Relaxed structures from a DFT study of Ru(cyclo[C(CH(CH2)(CH3))CHCHC(CH3)CHCH]) adsorbed on Ru(10-15)

They can include metastable forms and reference structures, such as a clean host or a free molecule. Learned potentials proposed many of the starting structures, and made any amorphous part.

A slab (C10H13Ru101), relaxed in rev-vdW-DF2 with the first 50 atoms held:
124
Lattice="14.2115 0 0 -6.4626 11.9131 0 0 0 25" pbc="T T F"
Ru 7.378 0.919 6
Ru 6.086 3.301 6
Ru 4.793 5.684 6
Ru 3.501 8.067 6
Ru 2.208 10.449 6
Ru 0.273 0.148 6.134
Ru -1.02 2.53 6.134
Ru -2.312 4.913 6.134
Ru -3.605 7.296 6.134
Ru -4.897 9.678 6.134
Ru 4.793 1.058 6.803
Ru 3.501 3.441 6.803
Ru 2.208 5.824 6.803
Ru 0.916 8.206 6.803
Ru -0.377 10.589 6.803
Ru 11.899 0.287 6.937
Ru 10.607 2.67 6.937
Ru 9.314 5.053 6.937
Ru 8.022 7.435 6.937
Ru 6.729 9.818 6.937
Ru 2.208 1.198 7.607
Ru 0.916 3.581 7.607
Ru -0.377 5.963 7.607
Ru -1.669 8.346 7.607
Ru -2.962 10.729 7.607
Ru 9.314 0.427 7.741
Ru 8.022 2.81 7.741
Ru 6.729 5.192 7.741
Ru 5.437 7.575 7.741
Ru 4.144 9.957 7.741
Ru -0.377 1.338 8.411
Ru -1.669 3.72 8.411
Ru -2.962 6.103 8.411
Ru -4.254 8.485 8.411
Ru -5.547 10.868 8.411
Ru 6.729 0.567 8.544
Ru 5.437 2.949 8.544
Ru 4.144 5.332 8.544
Ru 2.852 7.714 8.544
Ru 1.559 10.097 8.544
Ru 11.25 1.477 9.214
Ru 9.957 3.86 9.214
Ru 8.665 6.242 9.214
Ru 7.372 8.625 9.214
Ru 6.08 11.008 9.214
Ru 4.144 0.706 9.348
Ru 2.852 3.089 9.348
Ru 1.559 5.471 9.348
Ru 0.267 7.854 9.348
Ru -1.026 10.237 9.348
Ru 8.668 1.623 10.017
Ru 7.38 4.004 10.009
Ru 6.085 6.374 10.002
Ru 4.791 8.764 10.02
Ru 3.487 11.151 10.026
Ru 1.566 0.848 10.125
Ru 0.277 3.237 10.117
Ru -1.014 5.615 10.114
Ru -2.31 7.994 10.115
Ru -3.606 10.383 10.127
Ru 6.072 1.753 10.791
Ru 4.783 4.134 10.798
Ru 3.487 6.523 10.785
Ru 2.2 8.909 10.795
Ru 0.907 11.287 10.773
Ru 13.176 0.979 10.928
Ru 11.88 3.354 10.936
Ru 10.582 5.747 10.938
Ru 9.298 8.132 10.931
Ru 8.008 10.511 10.939
Ru -0.419 9.026 11.612
Ru 10.582 1.116 11.734
Ru 3.47 1.875 11.66
Ru 2.177 4.273 11.658
Ru 8.001 5.882 11.733
Ru 0.881 6.667 11.668
Ru -1.7 11.406 11.654
Ru 9.287 3.494 11.751
Ru 6.75 8.208 11.769
Ru 5.389 10.712 11.758
Ru 0.888 2.053 12.335
Ru -0.432 4.399 12.337
Ru -1.726 6.777 12.331
Ru -2.973 9.161 12.333
Ru -4.305 11.549 12.346
Ru 7.959 1.253 12.469
Ru 6.678 3.627 12.469
Ru 5.381 5.984 12.472
Ru 4.125 8.374 12.503
Ru 2.787 10.796 12.508
Ru 12.602 2.196 13.088
Ru 11.282 4.579 13.086
Ru 10.003 6.988 13.091
Ru 8.658 9.33 13.114
Ru 7.371 11.693 13.108
Ru 5.472 1.454 13.226
Ru 4.189 3.804 13.234
Ru 2.914 6.169 13.22
Ru 1.615 8.538 13.337
Ru 0.249 10.964 13.306
Ru 6.154 9.55 13.804
H 3.229 11.056 15.038
H -0.793 8.186 15.134
C 2.338 10.414 15.073
C 0.097 8.818 15.179
C 2.534 9.01 15.35
C 1.065 11.062 15.33
H -2.272 10.259 15.448
C -0.111 10.251 15.362
H 3.966 7.424 15.478
C 1.35 8.208 15.472
C 5.116 9.238 15.552
H 7.526 0.174 15.706
H 1.404 7.171 15.81
C 3.849 8.452 15.882
H 5.049 10.281 15.928
H -1.518 11.812 15.88
C -1.412 10.72 15.958
H 5.973 8.759 16.079
H -1.462 10.443 17.027
C 3.718 8.339 17.421
H 2.854 7.724 17.707
H 4.623 7.882 17.846
H 3.594 9.337 17.869

A slab (C10H13Ru101), relaxed in rev-vdW-DF2 with the first 50 atoms held:
124
Lattice="14.2115 0 0 -6.4626 11.9131 0 0 0 25" pbc="T T F"
Ru 7.378 0.919 6
Ru 6.086 3.301 6
Ru 4.793 5.684 6
Ru 3.501 8.067 6
Ru 2.208 10.449 6
Ru 0.273 0.148 6.134
Ru -1.02 2.53 6.134
Ru -2.312 4.913 6.134
Ru -3.605 7.296 6.134
Ru -4.897 9.678 6.134
Ru 4.793 1.058 6.803
Ru 3.501 3.441 6.803
Ru 2.208 5.824 6.803
Ru 0.916 8.206 6.803
Ru -0.377 10.589 6.803
Ru 11.899 0.287 6.937
Ru 10.607 2.67 6.937
Ru 9.314 5.053 6.937
Ru 8.022 7.435 6.937
Ru 6.729 9.818 6.937
Ru 2.208 1.198 7.607
Ru 0.916 3.581 7.607
Ru -0.377 5.963 7.607
Ru -1.669 8.346 7.607
Ru -2.962 10.729 7.607
Ru 9.314 0.427 7.741
Ru 8.022 2.81 7.741
Ru 6.729 5.192 7.741
Ru 5.437 7.575 7.741
Ru 4.144 9.957 7.741
Ru -0.377 1.338 8.411
Ru -1.669 3.72 8.411
Ru -2.962 6.103 8.411
Ru -4.254 8.485 8.411
Ru -5.547 10.868 8.411
Ru 6.729 0.567 8.544
Ru 5.437 2.949 8.544
Ru 4.144 5.332 8.544
Ru 2.852 7.714 8.544
Ru 1.559 10.097 8.544
Ru 11.25 1.477 9.214
Ru 9.957 3.86 9.214
Ru 8.665 6.242 9.214
Ru 7.372 8.625 9.214
Ru 6.08 11.008 9.214
Ru 4.144 0.706 9.348
Ru 2.852 3.089 9.348
Ru 1.559 5.471 9.348
Ru 0.267 7.854 9.348
Ru -1.026 10.237 9.348
Ru 8.668 1.62 10.006
Ru 7.379 4.004 10.009
Ru 6.091 6.38 10.017
Ru 4.789 8.765 10.013
Ru 3.495 11.149 10.012
Ru 1.566 0.846 10.132
Ru 0.277 3.238 10.124
Ru -1.015 5.614 10.124
Ru -2.302 7.995 10.128
Ru -3.605 10.38 10.125
Ru 6.082 1.756 10.797
Ru 4.789 4.133 10.802
Ru 3.496 6.529 10.798
Ru 2.211 8.908 10.798
Ru 0.904 11.291 10.804
Ru 13.183 0.986 10.94
Ru 11.898 3.377 10.93
Ru 9.293 8.137 10.939
Ru 8.011 10.508 10.926
Ru 10.584 5.735 10.958
Ru 2.185 4.265 11.65
Ru 0.893 6.659 11.649
Ru -0.399 9.039 11.65
Ru 10.59 1.104 11.701
Ru 3.474 1.879 11.652
Ru 9.277 3.505 11.723
Ru 8.002 5.877 11.735
Ru 6.751 8.196 11.75
Ru 5.409 10.726 11.723
Ru -1.7 11.415 11.654
Ru 0.91 2.017 12.33
Ru -0.361 4.44 12.331
Ru -1.726 6.802 12.335
Ru -2.981 9.17 12.337
Ru -4.321 11.541 12.35
Ru 7.968 1.241 12.473
Ru 6.681 3.622 12.473
Ru 5.379 5.989 12.485
Ru 2.786 10.777 12.487
Ru 4.104 8.39 12.56
Ru 12.607 2.189 13.141
Ru 9.999 7.028 13.092
Ru 8.639 9.302 13.109
Ru 7.364 11.714 13.143
Ru 5.482 1.434 13.237
Ru 4.184 3.806 13.239
Ru 11.294 4.578 13.157
Ru 2.9 6.201 13.241
Ru 1.615 8.577 13.238
Ru 0.312 10.966 13.242
Ru 6.099 9.526 13.779
H 9.874 1.914 14.789
C 10.782 2.508 14.933
C 10.631 3.922 15.141
C -1.155 4.046 15.089
H -0.236 4.645 15.116
H 4.603 11.829 15.092
C 12.005 1.802 15.183
C -1.022 2.617 15.207
C 6.714 11.429 15.173
C -2.402 4.73 15.29
H 9.642 4.319 15.379
H -0.049 2.202 15.475
H -1.606 6.726 15.54
C 11.95 0.343 15.603
H 6.558 10.37 15.582
H -3.377 6.618 15.715
H 7.634 11.711 15.72
C -2.425 6.096 15.919
H -2.317 6.015 17.016
C 11.714 0.248 17.123
H 10.808 0.8 17.416
H 5.125 11.111 17.427
H 12.568 0.667 17.677

A slab (C10H13Ru101), relaxed in rev-vdW-DF2 with the first 50 atoms held:
124
Lattice="14.2115 0 0 -6.4626 11.9131 0 0 0 25" pbc="T T F"
Ru 7.378 0.919 6
Ru 6.086 3.301 6
Ru 4.793 5.684 6
Ru 3.501 8.067 6
Ru 2.208 10.449 6
Ru 0.273 0.148 6.134
Ru -1.02 2.53 6.134
Ru -2.312 4.913 6.134
Ru -3.605 7.296 6.134
Ru -4.897 9.678 6.134
Ru 4.793 1.058 6.803
Ru 3.501 3.441 6.803
Ru 2.208 5.824 6.803
Ru 0.916 8.206 6.803
Ru -0.377 10.589 6.803
Ru 11.899 0.287 6.937
Ru 10.607 2.67 6.937
Ru 9.314 5.053 6.937
Ru 8.022 7.435 6.937
Ru 6.729 9.818 6.937
Ru 2.208 1.198 7.607
Ru 0.916 3.581 7.607
Ru -0.377 5.963 7.607
Ru -1.669 8.346 7.607
Ru -2.962 10.729 7.607
Ru 9.314 0.427 7.741
Ru 8.022 2.81 7.741
Ru 6.729 5.192 7.741
Ru 5.437 7.575 7.741
Ru 4.144 9.957 7.741
Ru -0.377 1.338 8.411
Ru -1.669 3.72 8.411
Ru -2.962 6.103 8.411
Ru -4.254 8.485 8.411
Ru -5.547 10.868 8.411
Ru 6.729 0.567 8.544
Ru 5.437 2.949 8.544
Ru 4.144 5.332 8.544
Ru 2.852 7.714 8.544
Ru 1.559 10.097 8.544
Ru 11.25 1.477 9.214
Ru 9.957 3.86 9.214
Ru 8.665 6.242 9.214
Ru 7.372 8.625 9.214
Ru 6.08 11.008 9.214
Ru 4.144 0.706 9.348
Ru 2.852 3.089 9.348
Ru 1.559 5.471 9.348
Ru 0.267 7.854 9.348
Ru -1.026 10.237 9.348
Ru 8.668 1.617 10.036
Ru 7.365 4.005 10.015
Ru 6.085 6.388 10.008
Ru 4.797 8.764 10.009
Ru 3.495 11.138 10.014
Ru 1.574 0.851 10.119
Ru 0.272 3.232 10.124
Ru -1.018 5.612 10.124
Ru -2.304 8.003 10.118
Ru -3.604 10.379 10.111
Ru 6.074 1.747 10.796
Ru 4.778 4.135 10.798
Ru 3.494 6.522 10.795
Ru 2.195 8.903 10.795
Ru 0.9 11.288 10.796
Ru 13.179 0.983 10.924
Ru 11.883 3.362 10.936
Ru 10.594 5.746 10.925
Ru 9.293 8.117 10.934
Ru 7.992 10.511 10.933
Ru -1.706 11.421 11.62
Ru 3.477 1.874 11.659
Ru 2.177 4.262 11.655
Ru 7.999 5.881 11.735
Ru 0.881 6.648 11.656
Ru 6.709 8.262 11.743
Ru -0.411 9.046 11.663
Ru 5.411 10.644 11.736
Ru 10.628 1.056 11.759
Ru 9.267 3.566 11.757
Ru 0.91 2.018 12.335
Ru -0.419 4.403 12.338
Ru -1.692 6.817 12.336
Ru -3.019 9.158 12.324
Ru -4.314 11.545 12.323
Ru 8.011 1.256 12.509
Ru 6.646 3.628 12.483
Ru 5.383 6.007 12.473
Ru 4.092 8.388 12.471
Ru 2.801 10.742 12.482
Ru 12.545 2.167 13.109
Ru 11.248 4.567 13.106
Ru 10.022 6.958 13.086
Ru 8.69 9.336 13.083
Ru 7.412 11.758 13.084
Ru 4.173 3.839 13.232
Ru 2.897 6.196 13.23
Ru 1.614 8.548 13.228
Ru 5.485 1.442 13.338
Ru 0.288 10.926 13.324
Ru 10.123 2.431 13.812
H -3.549 10.314 15.06
H 2.442 0.12 15.207
C -0.886 10.654 15.262
C 6.336 1.472 15.408
H -1.2 9.612 15.35
C -1.893 11.667 15.361
C 7.343 0.444 15.512
C 4.94 1.111 15.474
C 0.492 10.994 15.501
C -3.316 11.266 15.566
C 9.299 2.116 15.655
H 6.617 2.492 15.673
H 2.949 11.88 15.67
H 4.195 1.841 15.797
H 8.603 2.95 15.855
H 1.194 10.241 15.867
C 8.731 0.756 16.036
H 10.225 2.314 16.239
H -3.5 11.117 16.646
C 8.668 0.637 17.582
H 1.831 11.565 17.897
H 9.672 0.778 18.008
H 8.004 1.409 18.001

A slab (C10H13Ru101), relaxed in rev-vdW-DF2 with the first 50 atoms held:
124
Lattice="14.2115 0 0 -6.4626 11.9131 0 0 0 25" pbc="T T F"
Ru 7.378 0.919 6
Ru 6.086 3.301 6
Ru 4.793 5.684 6
Ru 3.501 8.067 6
Ru 2.208 10.449 6
Ru 0.273 0.148 6.134
Ru -1.02 2.53 6.134
Ru -2.312 4.913 6.134
Ru -3.605 7.296 6.134
Ru -4.897 9.678 6.134
Ru 4.793 1.058 6.803
Ru 3.501 3.441 6.803
Ru 2.208 5.824 6.803
Ru 0.916 8.206 6.803
Ru -0.377 10.589 6.803
Ru 11.899 0.287 6.937
Ru 10.607 2.67 6.937
Ru 9.314 5.053 6.937
Ru 8.022 7.435 6.937
Ru 6.729 9.818 6.937
Ru 2.208 1.198 7.607
Ru 0.916 3.581 7.607
Ru -0.377 5.963 7.607
Ru -1.669 8.346 7.607
Ru -2.962 10.729 7.607
Ru 9.314 0.427 7.741
Ru 8.022 2.81 7.741
Ru 6.729 5.192 7.741
Ru 5.437 7.575 7.741
Ru 4.144 9.957 7.741
Ru -0.377 1.338 8.411
Ru -1.669 3.72 8.411
Ru -2.962 6.103 8.411
Ru -4.254 8.485 8.411
Ru -5.547 10.868 8.411
Ru 6.729 0.567 8.544
Ru 5.437 2.949 8.544
Ru 4.144 5.332 8.544
Ru 2.852 7.714 8.544
Ru 1.559 10.097 8.544
Ru 11.25 1.477 9.214
Ru 9.957 3.86 9.214
Ru 8.665 6.242 9.214
Ru 7.372 8.625 9.214
Ru 6.08 11.008 9.214
Ru 4.144 0.706 9.348
Ru 2.852 3.089 9.348
Ru 1.559 5.471 9.348
Ru 0.267 7.854 9.348
Ru -1.026 10.237 9.348
Ru 8.658 1.617 10.01
Ru 7.37 4.005 10.01
Ru 6.086 6.385 10.01
Ru 4.801 8.769 10.012
Ru 3.502 11.137 10.005
Ru 1.572 0.853 10.116
Ru 0.277 3.236 10.136
Ru -2.31 8.002 10.125
Ru -3.595 10.384 10.121
Ru -1.024 5.616 10.151
Ru 6.082 1.76 10.799
Ru 4.782 4.141 10.804
Ru 3.494 6.521 10.798
Ru 2.2 8.899 10.802
Ru 0.908 11.289 10.794
Ru 13.181 0.981 10.939
Ru 11.897 3.361 10.929
Ru 10.594 5.742 10.926
Ru 9.29 8.127 10.928
Ru 7.993 10.514 10.938
Ru -0.386 9.036 11.64
Ru -1.691 11.419 11.644
Ru 10.618 1.05 11.706
Ru 3.471 1.886 11.654
Ru 9.253 3.554 11.741
Ru 2.179 4.268 11.653
Ru 8.01 5.873 11.73
Ru 0.887 6.655 11.652
Ru 5.416 10.646 11.738
Ru 6.708 8.259 11.751
Ru 0.907 2.011 12.335
Ru -0.4 4.366 12.339
Ru -3.024 9.207 12.318
Ru -4.3 11.549 12.329
Ru -1.703 6.818 12.412
Ru 6.661 3.627 12.485
Ru 5.385 6.005 12.476
Ru 4.099 8.389 12.471
Ru 2.8 10.762 12.481
Ru 7.939 1.229 12.553
Ru 12.499 2.134 13.135
Ru 11.268 4.545 13.13
Ru 9.934 6.974 13.125
Ru 8.684 9.385 13.078
Ru 7.444 11.737 13.094
Ru 5.479 1.432 13.243
Ru 4.18 3.821 13.242
Ru 2.893 6.202 13.234
Ru 1.629 8.573 13.242
Ru 0.318 10.953 13.239
Ru 10.002 2.229 13.745
C -1.307 6.707 14.649
H -0.255 7.002 14.741
C -1.616 5.29 14.845
C -2.296 7.688 14.926
H -0.91 9.352 14.892
H -0.76 4.636 15.049
H -2.631 9.841 14.998
H 12.602 2.342 15.143
C 10.243 5.869 15.214
C -3.653 7.275 15.172
C 11.459 2.344 15.283
C 11.292 4.87 15.271
C -1.896 9.082 15.312
H 9.253 5.574 15.571
H -4.331 7.989 15.65
H 11.263 1.415 15.853
C 11.083 3.6 16.081
H 9.993 3.54 16.279
H -1.82 9.129 16.414
H -1.328 3.719 17.311
C 11.792 3.682 17.445
H 11.482 4.581 17.999
H 11.554 2.8 18.057

A slab (C10H13Ru101), relaxed in rev-vdW-DF2 with the first 50 atoms held:
124
Lattice="14.2115 0 0 -6.4626 11.9131 0 0 0 25" pbc="T T F"
Ru 7.378 0.919 6
Ru 6.086 3.301 6
Ru 4.793 5.684 6
Ru 3.501 8.067 6
Ru 2.208 10.449 6
Ru 0.273 0.148 6.134
Ru -1.02 2.53 6.134
Ru -2.312 4.913 6.134
Ru -3.605 7.296 6.134
Ru -4.897 9.678 6.134
Ru 4.793 1.058 6.803
Ru 3.501 3.441 6.803
Ru 2.208 5.824 6.803
Ru 0.916 8.206 6.803
Ru -0.377 10.589 6.803
Ru 11.899 0.287 6.937
Ru 10.607 2.67 6.937
Ru 9.314 5.053 6.937
Ru 8.022 7.435 6.937
Ru 6.729 9.818 6.937
Ru 2.208 1.198 7.607
Ru 0.916 3.581 7.607
Ru -0.377 5.963 7.607
Ru -1.669 8.346 7.607
Ru -2.962 10.729 7.607
Ru 9.314 0.427 7.741
Ru 8.022 2.81 7.741
Ru 6.729 5.192 7.741
Ru 5.437 7.575 7.741
Ru 4.144 9.957 7.741
Ru -0.377 1.338 8.411
Ru -1.669 3.72 8.411
Ru -2.962 6.103 8.411
Ru -4.254 8.485 8.411
Ru -5.547 10.868 8.411
Ru 6.729 0.567 8.544
Ru 5.437 2.949 8.544
Ru 4.144 5.332 8.544
Ru 2.852 7.714 8.544
Ru 1.559 10.097 8.544
Ru 11.25 1.477 9.214
Ru 9.957 3.86 9.214
Ru 8.665 6.242 9.214
Ru 7.372 8.625 9.214
Ru 6.08 11.008 9.214
Ru 4.144 0.706 9.348
Ru 2.852 3.089 9.348
Ru 1.559 5.471 9.348
Ru 0.267 7.854 9.348
Ru -1.026 10.237 9.348
Ru 8.674 1.618 10.015
Ru 7.373 3.997 10.015
Ru 6.079 6.394 10.014
Ru 4.793 8.772 10.011
Ru 3.502 11.148 10.009
Ru 1.573 0.852 10.116
Ru 0.281 3.229 10.117
Ru -1.021 5.614 10.127
Ru -2.311 7.993 10.128
Ru -3.597 10.386 10.121
Ru 6.076 1.758 10.796
Ru 4.789 4.138 10.795
Ru 3.489 6.523 10.803
Ru 2.202 8.906 10.798
Ru 0.91 11.284 10.805
Ru 13.168 0.981 10.941
Ru 10.59 5.753 10.92
Ru 9.305 8.125 10.947
Ru 8.005 10.507 10.947
Ru 11.887 3.369 10.961
Ru 3.481 1.887 11.644
Ru 2.185 4.269 11.65
Ru 0.886 6.649 11.649
Ru 10.599 1.115 11.716
Ru 9.351 3.425 11.72
Ru 7.965 5.965 11.705
Ru 6.698 8.271 11.732
Ru -0.409 9.032 11.653
Ru 5.417 10.651 11.742
Ru -1.694 11.418 11.653
Ru 0.867 2.012 12.342
Ru -0.369 4.391 12.328
Ru -1.698 6.785 12.324
Ru -2.991 9.208 12.326
Ru -4.298 11.552 12.334
Ru 7.966 1.231 12.486
Ru 5.375 6.009 12.489
Ru 4.093 8.387 12.475
Ru 2.799 10.77 12.474
Ru 6.657 3.614 12.57
Ru 12.651 2.248 13.133
Ru 9.964 6.951 13.147
Ru 8.71 9.368 13.102
Ru 7.415 11.716 13.095
Ru 5.485 1.427 13.245
Ru 4.183 3.815 13.242
Ru 11.261 4.57 13.176
Ru 2.886 6.205 13.239
Ru 1.602 8.577 13.235
Ru 0.316 10.949 13.242
Ru 8.538 4.67 13.755
H 10.892 1.719 14.997
C 11.95 2.02 15.094
C -2.415 5.729 15.109
C -3.242 6.933 15.124
H -0.137 3.959 15.238
H -1.335 5.877 15.174
H -2.732 7.89 15.264
C 11.257 4.446 15.425
C 9.567 6.844 15.396
H 9.206 8.994 15.356
H 7.721 7.974 15.515
H 12.497 1.176 15.557
C 9.826 4.372 15.644
C 9.009 5.536 15.698
C 8.78 8.064 15.802
C 12.111 3.288 15.949
H 9.429 3.433 16.044
C -0.633 3.655 16.177
H 8.04 5.491 16.207
H -0.087 2.778 16.554
H -0.527 4.467 16.913
H 8.821 8.22 16.896
H 11.692 3.054 16.953
